Relaxed structures from a DFT study of MoAl3 (C2/m)

They can include metastable forms and reference structures, such as a clean host or a free molecule. Learned potentials proposed many of the starting structures, and made any amorphous part.

A crystal (MoAl3), relaxed in rev-vdW-DF2:
{"group": "C2/m", "cell": {"a": 16.416, "b": 3.599, "c": 8.389, "beta": 101.84}, "sites": [["Al", "4i", 0.0602, 0, 0.9175], ["Al", "4i", 0.0657, 0, 0.422], ["Al", "4i", 0.0659, 0.5, 0.6812], ["Al", "4i", 0.1874, 0, 0.2214], ["Al", "4i", 0.1879, 0.5, 0.9708], ["Al", "4i", 0.1888, 0.5, 0.4805], ["Mo", "4i", 0.0732, 0.5, 0.1797], ["Mo", "4i", 0.1954, 0, 0.7287]]}
